Relaxed structures from a DFT study of the aqueous equilibrium [BF2(OH)(H2O)] ⇌ [BF2(OH)2]⁻ + H⁺

They can include metastable forms and fragments. Learned potentials proposed many of the starting structures.

A dissolved species (1 B, 2 F, 1 H and 1 O atoms, singlet), relaxed in B3LYP-D4 in a continuum of water:
5
pbc="F F F"
B 0.202 -0.318 -0.008
F -0.665 -1.098 0.647
F 1.342 -0.886 -0.408
O -0.015 0.976 -0.275
H -0.863 1.326 0.043

A dissolved species (1 B, 2 F, 3 H and 2 O atoms, singlet), relaxed in B3LYP-D4 in a continuum of water:
8
pbc="F F F"
B -0.1 0.149 -0.533
F -1.169 1.025 -0.707
F -0.228 -0.984 -1.338
O 1.132 0.817 -0.577
O -0.269 -0.47 0.955
H -1.115 -0.926 1.128
H 1.888 0.213 -0.602
H -0.139 0.176 1.674

A dissolved species (1 B, 2 F, 3 H and 2 O atoms, singlet), relaxed in B3LYP-D4 in a continuum of water:
8
pbc="F F F"
B 0.483 -0.371 0.125
F -0.043 -1.599 0.527
F 1.618 -0.022 0.845
O -0.636 0.671 0.69
O 0.671 -0.199 -1.255
H -0.478 1.598 0.429
H -0.064 -0.541 -1.785
H -1.551 0.462 0.424

A dissolved species with 12 outer waters (1 B, 2 F, 27 H and 14 O atoms, singlet), relaxed in B3LYP-D4 in a continuum of water:
44
pbc="F F F"
B -0.38 0.624 -2.019
F -0.818 1.684 -2.839
F -1.005 -0.582 -2.486
O 1.035 0.563 -2.018
O -0.928 0.817 -0.621
H -1.954 0.856 -0.536
H 1.441 -0.011 -1.33
H -0.509 1.578 -0.045
O 3.167 1.087 1.626
H 3.034 1.92 1.119
H 2.385 1.037 2.216
O 0.025 2.589 0.908
H 0.219 2.063 1.719
H 0.905 2.93 0.613
O -3.719 -1.045 1.593
H -3.672 -1.929 1.142
H -2.935 -1.013 2.162
O 2.542 3.358 0.134
H 2.62 3.216 -0.848
H 2.866 4.255 0.309
O -3.461 0.806 -0.338
H -3.81 1.649 -0.01
H -3.601 0.149 0.4
O 0.686 0.826 2.928
H 0.349 0.006 2.492
H 0.395 0.79 3.852
O -3.56 -3.411 0.259
H -2.58 -3.584 0.229
H -3.936 -4.162 0.742
O -0.869 -3.706 0.236
H -0.517 -3.581 -0.676
H -0.599 -2.878 0.696
O 2.312 -0.867 -0.033
H 2.994 -1.526 -0.232
H 2.739 -0.179 0.547
O -0.06 -1.239 1.262
H -0.567 -0.657 0.665
H 0.834 -1.243 0.84
O 0.13 -3.11 -2.295
H 1.096 -3.031 -2.26
H -0.192 -2.192 -2.391
O 2.529 2.756 -2.49
H 3.378 2.458 -2.85
H 1.99 1.93 -2.372

A dissolved species (1 B, 2 F, 2 H and 2 O atoms, charge -1, singlet), relaxed in B3LYP-D4 in a continuum of water:
7
pbc="F F F"
B 0.045 0.036 0.057
F 0.144 1.453 0.353
F 0.934 -0.598 1.014
O 0.459 -0.247 -1.298
O -1.313 -0.429 0.215
H 1.38 0.011 -1.439
H -1.649 -0.226 1.098

A dissolved species (1 B, 2 F, 2 H and 2 O atoms, charge -1, singlet), relaxed in B3LYP-D4 in a continuum of water:
7
pbc="F F F"
B -0.207 -0.169 -0.1
F -1.033 -0.33 1.085
F -1.073 -0.455 -1.217
O 0.863 -1.14 -0.132
O 0.304 1.187 -0.155
H -0.399 1.833 -0.001
H 1.544 -0.928 0.521

A dissolved species (1 B, 2 F, 2 H and 2 O atoms, charge -1, singlet), relaxed in B3LYP-D4 in a continuum of water:
7
pbc="F F F"
B -0.392 -0.049 -0.016
F -1.204 -0.821 0.892
F -1.292 0.51 -0.995
O 0.228 1.08 0.655
O 0.537 -0.985 -0.622
H 0.932 0.784 1.248
H 1.192 -0.52 -1.161

A dissolved species with 12 outer waters (1 B, 2 F, 26 H and 14 O atoms, charge -1, singlet), relaxed in B3LYP-D4 in a continuum of water:
43
pbc="F F F"
B -1.818 -0.295 -0.264
F -2.405 -0.804 0.961
F -2.45 0.988 -0.502
O -0.406 -0.027 -0.086
O -2.147 -1.229 -1.308
H 0.145 -0.833 0.067
H -1.729 -0.98 -2.163
O -1.327 3.323 0.55
H -1.825 2.561 0.191
H -0.653 2.89 1.121
O 0.715 1.223 -2.197
H 0.499 2.183 -2.101
H 0.307 0.793 -1.399
O 0.077 3.875 -1.748
H 0.865 4.391 -1.518
H -0.41 3.754 -0.893
O -0.338 -4.113 1.294
H -1.001 -4.067 0.563
H -0.709 -3.543 2.001
O -2.151 -3.873 -0.777
H -1.835 -4.327 -1.573
H -2.132 -2.905 -1.005
O 3.303 1.023 -1.375
H 2.39 1.09 -1.76
H 3.892 1.397 -2.047
O 0.542 1.656 1.825
H 1.41 1.98 1.481
H 0.197 1.049 1.12
O 2.983 2.539 0.877
H 3.149 2.032 0.042
H 2.925 3.466 0.599
O -0.967 -0.35 -3.705
H -0.427 -1.018 -4.153
H -0.317 0.265 -3.284
O 1.27 -0.757 3.116
H 1.047 0.14 2.78
H 0.398 -1.193 3.233
O -1.208 -2.087 3.063
H -1.828 -2.168 3.803
H -1.687 -1.588 2.368
O 1.355 -2.024 0.573
H 0.82 -2.829 0.774
H 1.483 -1.606 1.454
